Relaxed structures: amorphous SiO2/HfO2 with an oxide layer of 75% Sn and 25% Dy

Each slab has the added oxide between SiO2 below and HfO2 above. Learned potentials melted, quenched and relaxed it. DFT then relaxed only its middle, for up to 12 steps.

A slab (Dy2Hf24O111Si24Sn6), relaxed in r2SCAN:
167
Lattice="10.5 0 0 0 10.5 0 0 0 29" pbc="T T F"
O 7.487 4.775 5.09
O 4.785 4.361 5.199
O 6.222 2.207 5.362
O 9.976 4.324 5.523
O 2.153 3.563 5.559
Si 6.265 3.812 5.648
O 9.567 6.902 5.555
O 0.274 1.742 5.849
O 1.538 8.068 5.775
Si 8.825 5.439 5.853
O 9.984 9.557 5.944
O 6.051 10.086 5.922
O 8.296 1.01 6.015
Si 0.625 3.317 6.093
Si 3.409 4.463 6.082
O 2.889 5.972 6.104
O 4.306 8.141 6.179
Si 6.728 1.001 6.346
Si 10.488 8.053 6.293
Si 9.77 0.587 6.436
Si 2.859 7.511 6.543
Si 5.507 8.925 6.925
O 6.395 3.799 7.268
O 8.242 5.737 7.339
O 6.797 7.999 7.363
O 0.604 3.731 7.647
O 3.838 4.085 7.616
O 0.049 7.833 7.944
O 9.853 0.628 8.043
O 6.477 1.127 7.973
O 2.609 7.785 8.127
Si 7.15 6.618 8.156
O 4.895 9.647 8.243
Si 5.287 4.387 8.278
O 5.663 5.964 8.344
Si 1.291 8.191 8.959
Si 5.857 0.174 9.12
Si 0.831 3.343 9.245
Si 0.323 0.546 9.307
O 1.318 1.804 9.308
O 1.286 9.771 9.262
O 5.069 3.705 9.709
O 7.469 6.997 9.665
O 9.876 3.443 9.921
O 4.813 0.934 10.067
O 7.121 10.218 10.083
O 7.476 4.104 10.211
O 1.789 4.064 10.376
O 1.336 7.484 10.411
O 9.749 0.597 10.504
O 9.134 8.607 10.65
O 9.425 5.863 10.802
Si 6.066 3.917 10.945
Si 8.943 4.316 10.872
Si 8.465 7.162 10.898
Si 8.533 10.107 10.92
Si 4.648 1.512 11.545
O 3.265 2.287 11.698
O 5.7 5.206 11.819
O 5.851 2.594 11.91
Si 2.265 3.553 11.869
Si 1.328 7.847 11.986
O 8.71 3.849 12.396
O 7.787 7.198 12.352
O 0.622 9.247 12.385
O 8.449 10.407 12.509
O 4.707 0.266 12.562
O 3.019 4.772 12.633
O 2.859 8.07 12.562
O 0.684 6.609 12.798
O 1.125 3.02 12.908
Sn 4.733 4.993 13.504
Hf 10.012 10.128 13.709
O 4.729 7.012 13.942
O 6.359 9.216 13.906
Sn 6.803 7.325 13.978
Si 5.251 10.34 14.01
Si 3.38 7.936 14.062
Hf 8.237 4.028 14.273
O 6.621 5.321 14.292
O 9.769 8.332 14.578
O 9.612 2.514 14.694
Sn 0.43 6.489 14.733
O 3.849 9.439 14.69
O 1.168 0.403 14.751
Sn 1.164 2.683 14.873
O 9.245 5.509 14.855
O 5.501 1.066 14.952
O 2.357 7.218 15.098
O 4.324 4.351 15.329
O 1.412 4.729 15.451
O 8.712 10.464 15.489
O 2.97 2.1 15.593
O 7.339 2.935 15.899
O 7.245 7.621 15.937
Sn 2.788 0.19 16.071
Hf 8.815 1.734 16.404
Hf 8.964 8.639 16.44
Dy 5.071 2.524 16.498
Hf 3.068 5.362 16.577
O 0.39 2.017 16.736
O 0.017 7.292 16.658
O 4.319 6.88 16.867
O 4.407 0.433 17.33
Hf 6.117 7.057 17.569
O 1.798 10.164 17.745
O 3.363 3.783 17.874
O 9.46 10.043 17.897
O 9.374 4.706 18.002
O 6.026 5.154 18.083
O 1.86 5.849 18.257
Sn 10.35 6.331 18.401
O 8.38 7.664 18.356
Hf 0.408 1.034 18.481
O 8.985 1.984 18.518
O 5.663 8.666 18.559
O 5.776 2.171 18.79
Hf 5.448 0.052 19.095
O 0.892 2.646 19.515
Hf 2.198 4.221 19.508
Hf 9.306 3.632 19.64
Hf 5.708 3.978 19.594
O 0.237 7.816 19.611
Dy 2.164 8.889 19.584
Hf 9.042 9.115 19.671
O 7.405 10.245 20.072
O 0.384 10.276 20.132
O 3.823 10.314 20.133
O 7.539 4.529 20.174
O 3.968 4.883 20.206
O 0.331 5.048 20.155
O 2.18 3.74 21.801
O 5.682 3.737 21.799
O 9.177 3.739 21.798
O 2.184 8.99 21.805
O 5.677 8.988 21.799
O 9.179 8.988 21.801
O 2.179 1.018 21.997
O 5.678 1.016 21.998
O 9.179 1.015 21.995
O 2.18 6.268 21.995
O 5.68 6.266 21.993
O 9.18 6.267 21.995
Hf 0.429 5.155 22.283
Hf 3.929 5.154 22.281
Hf 7.429 5.154 22.282
Hf 0.429 10.405 22.286
Hf 3.928 10.403 22.287
Hf 7.427 10.404 22.283
Hf 2.179 2.491 23.385
Hf 5.679 2.491 23.386
Hf 9.178 2.491 23.383
Hf 2.181 7.739 23.387
Hf 5.68 7.74 23.383
Hf 9.18 7.74 23.386
O 0.428 1.346 23.81
O 3.927 1.344 23.812
O 7.429 1.345 23.808
O 0.426 3.787 23.756
O 3.93 3.786 23.757
O 7.429 3.788 23.759
O 0.43 6.594 23.81
O 3.931 6.593 23.808
O 7.43 6.595 23.807
O 0.428 9.036 23.761
O 3.933 9.035 23.763
O 7.427 9.037 23.758

A slab (Dy2Hf24O111Si24Sn6), relaxed in r2SCAN:
167
Lattice="10.5 0 0 0 10.5 0 0 0 29" pbc="T T F"
O 8.751 1.072 5.075
O 0.899 1.515 5.192
O 9.747 3.645 5.282
O 7.981 8.925 5.352
O 6.188 0.344 5.553
O 3.649 1.097 5.607
O 9.071 6.394 5.559
Si 9.928 2.061 5.662
Si 7.746 10.481 5.792
O 7.373 4.471 5.931
Si 8.949 4.845 6.064
Si 2.13 1.106 6.19
Si 8.864 7.868 6.234
O 10.311 8.581 6.313
Si 5.07 1.144 6.405
O 5.533 2.681 6.571
O 1.906 10.106 6.767
Si 6.373 3.944 7.082
O 9.815 1.931 7.291
O 2.064 2.247 7.323
O 8.029 0.079 7.398
O 5.334 5.141 7.423
Si 0.784 9.171 7.45
O 9.45 4.824 7.621
O 8.181 7.773 7.719
O 4.922 0.519 7.905
O 1.421 7.861 8.136
Si 9.256 0.728 8.23
O 7.304 3.575 8.375
O 10.433 10.126 8.462
O 3.167 4.187 8.572
Si 4.35 5.271 8.691
Si 2.384 2.801 8.787
O 3.718 6.763 8.771
Si 8.494 4.672 8.929
O 6.026 8.196 9.092
Si 7.535 7.617 9.185
Si 2.481 7.681 9.32
Si 4.617 1.011 9.402
O 7.717 6.023 9.434
O 8.659 1.44 9.539
O 0.944 2.924 9.485
O 3.366 9.044 9.473
O 3.111 1.581 9.603
O 5.477 2.325 9.607
O 5.265 4.848 10.033
Si 4.874 8.824 10.044
O 9.521 4.413 10.175
O 5.189 10.378 10.428
O 8.18 8.465 10.459
O 1.685 7.318 10.644
Si 5.6 3.409 10.77
Si 0.218 3.469 10.808
Si 8.371 1.834 11.085
O 7.118 2.927 11.334
O 4.792 7.795 11.277
O 9.788 2.437 11.663
O 1.529 3.89 11.712
O 8.256 0.368 11.756
O 4.345 3.281 11.851
Si 8.127 9.266 11.882
O 3.337 5.678 12.026
Si 3.017 4.129 12.373
Si 4.117 7.009 12.483
Dy 0.847 7.535 12.569
O 6.713 9.146 12.716
O 9.299 8.635 12.852
O 3.002 7.958 13.279
O 10.393 5.837 13.393
O 5.184 6.726 13.682
O 6.609 1.071 13.87
O 2.884 3.916 13.965
Si 6.405 9.979 14.071
O 9.902 0.171 14.525
O 4.816 9.784 14.59
O 7.257 4.092 14.751
Si 10.269 6.149 14.961
O 0.467 7.743 14.986
Sn 9.229 8.844 15.018
Sn 4.196 7.806 15.058
Sn 7.028 2.278 15.321
O 7.348 9.417 15.252
O 8.761 6.662 15.527
O 2.767 6.634 15.723
Hf 2.706 4.582 15.796
O 1.872 10.393 15.821
Sn 0.253 1.195 15.897
O 0.691 5.195 15.865
Sn 3.747 0.393 16.097
O 4.773 4.704 16.054
Hf 6.563 5.396 16.081
O 5.171 1.822 16.207
O 8.783 2.085 16.274
O 1.62 2.619 16.266
O 5.661 7.275 16.308
O 3.824 9.053 16.939
O 9.778 9.009 17.034
Dy 1.518 7.969 17.139
O 6.889 3.723 17.61
O 3.193 3.912 17.896
O 7.248 6.236 17.913
O 3.411 1.241 18.007
O 10.491 1.188 17.975
O 6.863 1.302 18.236
O 10.357 3.745 18.198
O 10.442 6.696 18.152
Hf 8.676 7.739 18.224
Sn 5.106 7.849 18.201
O 6.876 8.842 18.206
Hf 5.148 2.601 18.284
Hf 8.641 2.595 18.341
O 3.349 6.85 18.253
Hf 1.586 2.714 18.407
O 1.644 9.431 19.07
O 5.139 4.126 19.599
Hf 6.903 5.2 19.602
Hf 10.445 5.31 19.604
Hf 3.299 5.367 19.573
O 8.825 9.288 19.631
O 4.936 9.385 19.585
Hf 6.916 10.355 19.569
Hf 10.446 10.442 19.593
Hf 3.302 10.494 19.634
O 8.509 4.036 19.785
O 1.675 4.09 19.876
O 8.746 1.313 19.99
O 1.636 1.357 20.049
O 5.044 1.408 20.015
O 8.631 6.613 20.049
O 5.29 6.653 19.964
O 1.623 6.533 20.151
O 3.399 0.21 21.692
O 6.903 0.209 21.692
O 10.398 0.215 21.694
O 3.397 5.458 21.696
O 6.899 5.46 21.694
O 10.405 5.466 21.699
O 3.4 2.736 21.889
O 6.902 2.736 21.888
O 10.401 2.743 21.885
O 3.4 7.985 21.89
O 6.902 7.986 21.889
O 10.402 7.991 21.888
Hf 1.648 1.625 22.174
Hf 5.15 1.623 22.176
Hf 8.652 1.623 22.177
Hf 1.65 6.873 22.183
Hf 5.15 6.872 22.179
Hf 8.653 6.874 22.178
Hf 3.4 4.208 23.279
Hf 6.901 4.207 23.277
Hf 10.402 4.209 23.28
Hf 3.402 9.459 23.276
Hf 6.903 9.459 23.277
Hf 10.402 9.461 23.278
O 1.649 0.254 23.647
O 5.15 0.251 23.648
O 8.648 5.501 23.649
O 8.649 0.252 23.652
O 1.649 3.059 23.703
O 5.151 3.059 23.702
O 8.653 3.06 23.705
O 1.651 5.502 23.659
O 5.149 5.5 23.652
O 1.651 8.313 23.706
O 5.152 8.31 23.703
O 8.652 8.31 23.705

A slab (Dy2Hf24O111Si24Sn6), relaxed in r2SCAN:
167
Lattice="10.5 0 0 0 10.5 0 0 0 30" pbc="T T F"
O 8.5 3.417 5.254
O 6.526 1.433 5.772
Si 7.221 2.867 6.173
O 3.839 0.305 6.342
O 5.876 3.805 6.386
Si 9.366 3.855 6.643
Si 5.399 0.698 6.738
O 9.153 5.465 6.795
O 0.466 3.497 6.863
O 6.089 9.77 7.006
O 1.533 9.385 7.193
Si 2.679 0.043 7.489
O 8.234 2.994 7.525
O 3.312 3.668 7.486
O 7.688 7.738 7.584
O 1.906 1.447 7.721
Si 4.943 3.433 7.697
Si 1.785 3.06 7.788
O 5.182 1.82 7.928
Si 8.811 6.591 7.916
O 10.291 7.312 8.108
Si 6.584 8.789 8.173
Si 1.046 8.331 8.372
O 2.461 7.602 8.815
O 5.242 8.067 8.796
O 3.459 9.999 8.835
O 5.672 4.279 8.876
O 8.081 5.749 9.114
O 7.314 9.8 9.222
O 1.367 3.552 9.284
Si 3.756 8.474 9.367
O 0.505 9.265 9.586
Si 6.887 4.833 9.824
O 7.383 3.457 10.587
Si 7.509 9.883 10.817
Si 1.293 3.987 10.871
O 6.298 5.914 10.899
O 0.357 5.299 11.028
O 3.669 8.451 10.984
Si 0.087 9.642 11.052
O 6.776 0.755 11.161
O 9.065 10.117 11.174
O 6.881 8.537 11.492
Si 6.747 2.316 11.58
O 5.123 2.568 11.626
O 8.684 6.723 11.622
O 0.636 2.761 11.705
O 2.694 4.347 11.707
O 1.056 0.227 11.762
O 0.31 8.242 11.759
Si 7.105 6.955 11.879
Si 9.807 5.735 12.212
O 3.998 6.495 12.647
Si 3.665 8.088 12.563
Si 0.942 1.527 12.716
O 9.098 4.444 12.778
Si 3.308 5.101 13.037
O 7.368 2.318 13.071
Sn 4.26 2.24 13.314
Si 0.686 7.989 13.273
O 4.656 9.14 13.273
O 0.073 6.503 13.45
O 6.684 6.636 13.398
O 2.273 8.171 13.388
O 2.369 1.775 13.468
O 10.21 1.383 13.815
O 4.459 4.185 13.797
Sn 8.918 3.03 14.072
O 10.491 9.139 14.129
O 2.197 5.287 14.204
O 5.073 1.005 14.549
Si 5.017 9.864 14.697
O 0.236 3.602 14.942
O 7.451 4.14 15.121
Hf 6.143 5.78 15.09
O 6.507 9.414 15.133
Si 1.22 4.808 15.372
O 4.501 6.654 15.702
O 3.816 9.56 15.747
Sn 10.212 10.017 15.789
O 0.187 5.872 16.023
O 8.815 2.232 16.111
O 7.31 6.747 16.311
O 9.71 8.188 16.502
O 1.19 0.416 16.723
O 1.953 4.157 16.688
Sn 7.227 3.112 16.803
Sn 7.353 8.64 16.752
Dy 0.443 2.509 16.904
Sn 3.811 7.995 16.944
O 8.585 10.328 16.925
Si 0.287 7.131 17.004
O 5.707 4.312 17.11
O 1.815 7.592 17.066
O 5.56 8.902 17.716
O 3.856 6.522 18.537
O 10.392 6.554 18.522
O 7.729 3.491 18.689
O 0.043 3.869 18.737
O 6.971 0.903 18.793
O 3.554 1.108 18.759
O 0.014 1.267 18.791
Dy 1.969 5.148 18.783
O 7.81 8.669 18.773
O 3.342 9.09 18.765
O 0.129 9.236 18.901
O 3.703 3.873 18.97
Hf 5.322 5.152 18.998
O 7.172 6.064 19.001
Hf 5.177 10.426 19.078
Hf 8.878 10.433 19.134
Hf 1.768 10.486 19.05
Hf 8.933 5.181 19.267
Hf 3.599 7.767 20.349
Hf 7.082 2.414 20.389
Hf 3.55 2.508 20.375
Hf 0.097 2.594 20.401
O 1.862 6.732 20.371
Hf 7.161 7.65 20.386
Hf 0.15 7.878 20.385
O 1.803 1.391 20.537
O 5.3 1.414 20.619
O 8.829 1.398 20.625
O 5.314 6.669 20.57
O 5.615 3.964 20.689
O 8.99 6.644 20.686
O 5.397 9.203 20.682
O 1.815 3.908 20.788
O 1.875 9.256 20.814
O 8.915 3.959 20.867
O 8.901 9.228 20.866
O 0.143 2.825 22.478
O 3.641 2.817 22.479
O 7.137 2.821 22.482
O 0.142 8.075 22.479
O 3.642 8.069 22.471
O 7.142 8.073 22.475
O 0.143 0.101 22.665
O 3.643 0.096 22.673
O 7.144 0.1 22.668
O 3.641 5.343 22.667
O 7.143 5.348 22.669
O 0.141 5.352 22.676
Hf 1.889 4.233 22.961
Hf 5.392 4.229 22.96
Hf 8.893 4.235 22.963
Hf 1.892 9.483 22.957
Hf 5.394 9.482 22.957
Hf 8.893 9.484 22.957
Hf 0.144 1.568 24.059
Hf 3.643 1.566 24.064
Hf 7.143 1.566 24.063
Hf 0.143 6.822 24.064
Hf 3.643 6.817 24.054
Hf 7.143 6.819 24.058
O 1.889 2.86 24.436
O 5.388 2.861 24.439
O 8.894 2.86 24.433
O 1.895 8.112 24.43
O 5.391 8.111 24.429
O 8.892 8.114 24.431
O 1.891 0.418 24.486
O 5.395 0.419 24.485
O 8.893 0.418 24.485
O 1.894 5.671 24.487
O 5.392 5.67 24.481
O 8.89 5.672 24.492

A slab (Dy2Hf24O111Si24Sn6), relaxed in r2SCAN:
167
Lattice="10.5 0 0 0 10.5 0 0 0 29" pbc="T T F"
O 1.021 2.878 5.199
O 8.848 3.365 5.179
O 9.662 0.844 5.33
O 8.934 8.699 5.327
O 3.728 3.622 5.365
O 1.872 5.429 5.386
O 8.555 5.945 5.409
O 5.6 1.878 5.667
Si 10.038 2.383 5.719
O 6.349 4.383 5.661
Si 2.183 3.877 5.795
Si 7.954 4.515 5.925
O 3.03 7.819 6.013
Si 5.149 3.364 6.113
Si 9.135 7.288 6.128
Si 8.817 10.15 6.061
O 4.617 9.996 6.182
O 7.244 10.468 6.178
Si 1.817 6.752 6.341
O 0.26 7.228 6.306
Si 5.798 0.552 6.558
Si 4.233 8.568 6.848
O 5.679 7.827 7.043
O 10.024 2.492 7.347
O 2.139 3.711 7.416
O 8.171 4.303 7.541
O 8.223 7.359 7.487
O 9.385 9.998 7.563
O 4.959 3.397 7.741
O 2.187 6.271 7.853
O 5.723 0.973 8.14
Si 6.803 7.678 8.212
Si 9.48 3.697 8.289
O 0.044 4.913 8.392
Si 1.66 4.864 8.448
O 3.749 8.803 8.362
O 1.15 9.013 8.36
Si 10.202 9.527 8.844
Si 5.083 2.257 8.873
O 6.377 6.418 9.185
O 6.897 8.965 9.189
Si 2.49 8.876 9.354
O 3.577 2.078 9.458
O 9.345 8.415 9.749
O 9.346 3.065 9.754
O 2.427 4.53 9.811
O 10.327 0.155 10.077
O 6.033 2.729 10.09
O 2.28 7.513 10.199
O 2.832 10.019 10.45
Si 2.865 3.111 10.482
Si 7.898 8.737 10.459
Si 6.135 6.403 10.797
O 1.414 2.501 10.916
Si 10.367 3.053 11.005
O 4.631 6.809 11.186
O 7.255 7.506 11.342
O 8.069 10.119 11.319
Si 9.581 0.252 11.548
Si 5.651 3.42 11.513
O 10.48 4.556 11.545
O 6.325 4.929 11.489
O 4.002 3.464 11.599
Si 3.087 7.152 11.558
O 9.694 1.888 11.96
Si 3.314 10.038 12.045
O 2.315 5.915 12.229
O 4.885 10.483 12.198
O 3.129 8.464 12.496
Si 0.917 5.242 12.714
O 2.411 0.57 12.841
O 6.264 2.607 12.759
O 10.061 10.143 12.955
O 10.49 6.371 13.388
Sn 5.949 0.852 13.622
O 1.356 3.961 13.637
Dy 0.856 1.548 13.787
O 8.634 4.619 14.337
Sn 6.964 5.736 14.661
O 6.767 9.858 14.658
Dy 8.929 9.459 14.872
O 7.621 1.615 15.136
O 8.272 7.2 15.097
O 3.1 9.447 15.055
O 4.99 1.261 15.316
Sn 10.081 6.057 15.302
O 1.769 6.229 15.346
O 2.215 2.131 15.387
O 10.242 0.682 15.532
Hf 2.334 4.179 15.524
O 4.271 4.301 15.645
Sn 8.532 3.217 15.806
O 0.02 3.93 16.005
O 0.016 8.11 16.029
Sn 2.062 8.155 16.02
Sn 3.292 0.654 16.221
O 6.921 4.497 16.283
Hf 6.472 0.458 16.681
O 8.195 9.965 17.076
O 1.802 10.283 17.227
O 9.686 5.863 17.317
O 4.727 9.946 17.26
Hf 5.2 3.856 17.382
Hf 10.492 0.653 17.497
O 2.134 4.616 17.5
O 3.829 2.272 17.607
O 6.554 2.262 17.603
O 9.111 2.543 17.648
O 4.698 5.81 17.936
O 2.058 7.493 17.903
Hf 10.457 7.481 18.259
O 1.047 2.133 18.353
Hf 0.175 4.098 18.358
O 10.185 9.46 18.486
O 6.49 0.141 19.013
O 6.543 8.065 18.988
O 6.67 4.374 19.051
Hf 2.752 5.726 19.084
Hf 4.875 9.464 19.202
Hf 8.196 9.455 19.152
Hf 2.796 2.404 19.334
Hf 7.778 2.57 19.269
O 0.752 6.066 19.361
Hf 5.926 6.207 19.416
O 8.893 0.818 19.727
O 4.056 4.086 19.688
O 9.034 7.64 19.729
O 3.735 0.566 19.809
O 9.185 3.933 19.762
O 1.643 4.014 19.847
O 4.099 7.462 19.8
O 0.121 2.371 21.399
O 5.374 2.373 21.418
O 0.122 5.866 21.403
O 5.372 5.872 21.418
O 0.122 9.371 21.401
O 5.375 9.367 21.417
O 2.846 2.37 21.606
O 8.093 2.367 21.602
O 2.848 5.866 21.608
O 8.093 5.868 21.596
O 2.849 9.371 21.607
O 8.094 9.367 21.593
Hf 3.962 0.62 21.9
Hf 9.21 0.617 21.88
Hf 3.964 4.117 21.904
Hf 9.211 4.118 21.881
Hf 3.965 7.619 21.901
Hf 9.212 7.617 21.881
Hf 1.369 2.367 22.989
Hf 6.629 2.366 23
Hf 1.374 5.865 22.991
Hf 6.629 5.867 22.997
Hf 1.373 9.368 22.988
Hf 6.631 9.365 22.995
O 0.078 0.623 23.354
O 2.519 0.618 23.421
O 5.333 0.62 23.372
O 7.777 0.612 23.414
O 0.079 4.117 23.356
O 2.521 4.115 23.425
O 5.335 4.121 23.377
O 7.777 4.118 23.413
O 0.08 7.618 23.355
O 2.52 7.618 23.417
O 5.333 7.619 23.377
O 7.778 7.617 23.412

A slab (Dy2Hf24O111Si24Sn6), relaxed in r2SCAN:
167
Lattice="10.5 0 0 0 10.5 0 0 0 30" pbc="T T F"
O 0.058 4.29 5.499
O 0.013 8.662 5.491
O 9.067 2.102 5.607
O 8.322 10.027 5.569
O 1.52 6.485 5.741
O 8.272 7.332 5.764
O 2.578 8.879 5.83
O 6.614 1.457 5.888
O 2.605 4.09 5.864
O 8.034 4.657 5.961
Si 9.034 8.709 6.14
Si 8.101 0.973 6.243
Si 9.26 3.594 6.168
Si 1.323 4.971 6.238
Si 1.286 8.006 6.219
O 4.25 2.17 6.348
O 4.821 10.1 6.254
O 4.728 7.453 6.385
Si 5.319 1.043 6.744
O 4.949 4.838 6.686
Si 3.943 8.838 6.681
Si 3.852 3.66 6.776
Si 8.076 6.075 6.768
Si 5.199 6.271 7.391
O 6.773 6.34 7.652
O 9.481 3.463 7.785
O 9.29 6.03 7.849
O 1.049 8.034 7.831
O 9.126 8.83 7.765
O 8.233 0.871 7.866
O 1.112 4.947 7.866
O 5.707 0.946 8.334
O 3.523 3.583 8.336
O 3.565 8.89 8.259
Si 10.117 4.784 8.489
O 4.507 6.543 8.838
Si 10.39 8.672 8.767
Si 7.152 0.854 9.085
O 1.491 1.993 9.113
O 0.335 10.168 9.176
Si 4.242 8.004 9.446
Si 2.879 2.737 9.56
O 5.752 8.379 9.821
O 7.565 10.055 9.931
Si 0.581 0.993 10.033
O 9.965 7.803 10.038
O 3.895 1.541 10.081
O 10.179 4.788 10.055
O 7.288 2.002 10.247
O 9.814 1.769 10.584
O 3.333 8.456 10.729
O 2.594 3.698 10.812
Si 6.734 9.074 10.874
Sn 3.377 10.433 11.007
O 1.481 0.489 11.33
Si 8.459 2.181 11.407
Si 9.748 4.788 11.612
Si 9.384 7.821 11.572
O 7.756 8.116 11.618
O 8.484 3.79 11.747
O 5.68 9.914 11.844
O 9.476 6.288 12.095
Si 2.113 4.197 12.27
O 0.498 4.16 12.42
O 2.615 5.716 12.414
O 10.171 8.907 12.396
O 8.434 1.398 12.804
O 3.479 10.368 12.971
O 5.353 5.615 13.289
O 2.641 3.192 13.429
Si 4.989 9.827 13.369
Dy 1.047 10.023 13.507
Sn 3.771 6.769 13.553
O 2.044 8.014 13.891
O 4.928 8.311 13.853
O 5.775 0.275 14.37
O 0.761 1.645 14.474
O 8.273 5.235 14.645
Sn 6.384 4.758 14.709
Si 2.149 2.407 14.777
Dy 8.937 1.478 14.897
O 6.971 2.784 15.106
O 4.617 3.733 15.148
O 10.013 9.893 15.071
O 3.27 1.332 15.281
Sn 5.205 1.812 15.448
Si 1.679 7.595 15.426
O 2.908 6.417 15.501
O 0.227 6.932 15.739
O 2.074 3.482 16.063
Sn 9.248 5.471 16.315
O 5.545 5.909 16.259
O 1.89 8.951 16.295
O 7.841 10.341 16.327
O 9.838 3.462 16.361
Sn 3.688 4.84 16.508
O 8.168 7.232 16.611
Hf 9.277 8.909 16.576
O 5.638 1.537 17.378
Hf 0.735 3.328 17.755
Hf 6.461 6.72 17.922
O 5.835 8.636 17.903
O 0.673 1.235 18.003
O 4.718 4.098 18.029
O 7.593 4.779 17.991
O 2.372 5.038 18.067
O 10.306 5.364 18.091
O 0.13 8.224 18.13
Hf 6.764 10.471 18.052
Hf 1.8 9.831 18.175
O 8.745 9.801 18.602
O 7.845 1.646 18.651
Hf 6.47 3.141 18.651
O 2.729 8.03 18.712
O 3.531 10.334 18.829
Hf 1.381 6.626 18.883
O 9.938 3.152 19.325
O 5.01 6.581 19.333
O 8.073 6.986 19.278
Hf 9.629 1.157 19.559
Hf 4.497 8.718 19.692
Hf 8.956 5.049 19.825
Hf 3.781 4.589 19.85
Hf 9.379 8.373 19.902
O 0.588 9.886 20.043
O 6.099 10.084 20.022
O 5.172 3.083 20.176
O 2.22 3.388 20.173
O 7.526 3.688 20.384
O 10.469 6.742 20.362
O 2.409 6.082 20.563
O 8.355 0.753 21.179
O 0.242 1.429 21.395
O 3.251 9.102 21.375
O 10.359 4.576 21.523
O 8.192 5.723 21.608
O 4.775 4.937 21.724
O 8.364 8.553 21.664
O 5.68 8.311 21.806
Hf 1.283 3.106 21.97
Hf 6.267 3.418 21.991
Hf 1.569 10.26 22.006
O 5.572 1.496 22.146
Hf 6.709 10.157 22.073
Hf 1.175 6.367 22.227
O 0.717 8.336 22.342
O 2.596 1.656 22.497
Hf 6.847 6.84 22.753
Hf 9.266 1.342 22.916
O 7.9 2.837 23.038
O 2.211 4.562 22.976
Hf 9.055 4.649 23.133
Hf 4.055 8.476 23.209
O 6.777 4.913 23.439
O 2.758 6.89 23.435
Hf 9.44 8.62 23.375
Hf 4.065 5.15 23.539
O 0.087 10.392 23.526
Hf 4.182 1.247 23.579
O 10.363 3.03 23.559
O 10.138 6.309 23.619
O 8.089 10.298 23.581
O 2.86 10.039 23.738
O 5.373 10.057 23.699
O 5.144 6.863 23.972
O 4.512 3.197 24.054
O 7.906 7.598 24.146
